Relaxed surfaces of Al3Mn4Ti2 (I4/mmm)

Miller indices refer to the conventional cell with roughly a = 3.0 Å, c = 27.9 Å. A slab's termination, or an adsorbate's site, needn't be the most stable one. Unless it was free, the lattice is the bulk crystal's, which may come from another functional.

A (001) slab (Al3Mn4Ti2), relaxed in RPBE:
9
Lattice="3.0791 0 0 0 3.0791 0 0 0 26.2435" pbc="T T F"
Al 0 0 7.397
Mn 1.54 1.54 8.699
Ti 0 0 10.185
Mn 1.54 1.54 11.618
Al 0 0 13.122
Mn 1.54 1.54 14.625
Ti 0 0 16.058
Mn 1.54 1.54 17.546
Al 0 0 18.846

A (001) slab with H added as an adsorbate (Al12HMn16Ti8, net moment 1 μB), relaxed in RPBE with the first 20 atoms held:
37
Lattice="6.1581 0 0 0 6.1581 0 0 0 26.2435" pbc="T T F"
Al 0 0 6.147
Al 3.079 0 6.147
Al 0 3.079 6.147
Al 3.079 3.079 6.147
Mn 1.54 1.54 7.449
Mn 4.619 1.54 7.449
Mn 1.54 4.619 7.449
Mn 4.619 4.619 7.449
Ti 0 0 8.935
Ti 3.079 0 8.935
Ti 0 3.079 8.935
Ti 3.079 3.079 8.935
Mn 1.54 1.54 10.368
Mn 4.619 1.54 10.368
Mn 1.54 4.619 10.368
Mn 4.619 4.619 10.368
Al 0 0 11.872
Al 3.079 0 11.872
Al 0 3.079 11.872
Al 3.079 3.079 11.872
Mn 1.535 1.535 13.38
Mn 4.623 1.535 13.38
Mn 1.535 4.623 13.38
Mn 4.623 4.623 13.38
Ti 3.079 0 14.798
Ti 0 3.079 14.798
Ti 3.079 3.079 14.784
Ti 0 0 14.865
Mn 1.527 1.527 16.283
Mn 4.631 1.526 16.283
Mn 1.526 4.631 16.283
Mn 4.632 4.632 16.283
Al 3.079 0 17.604
Al 0 3.079 17.604
Al 3.079 3.079 17.585
Al 0 0 17.897
H 0 0 19.512
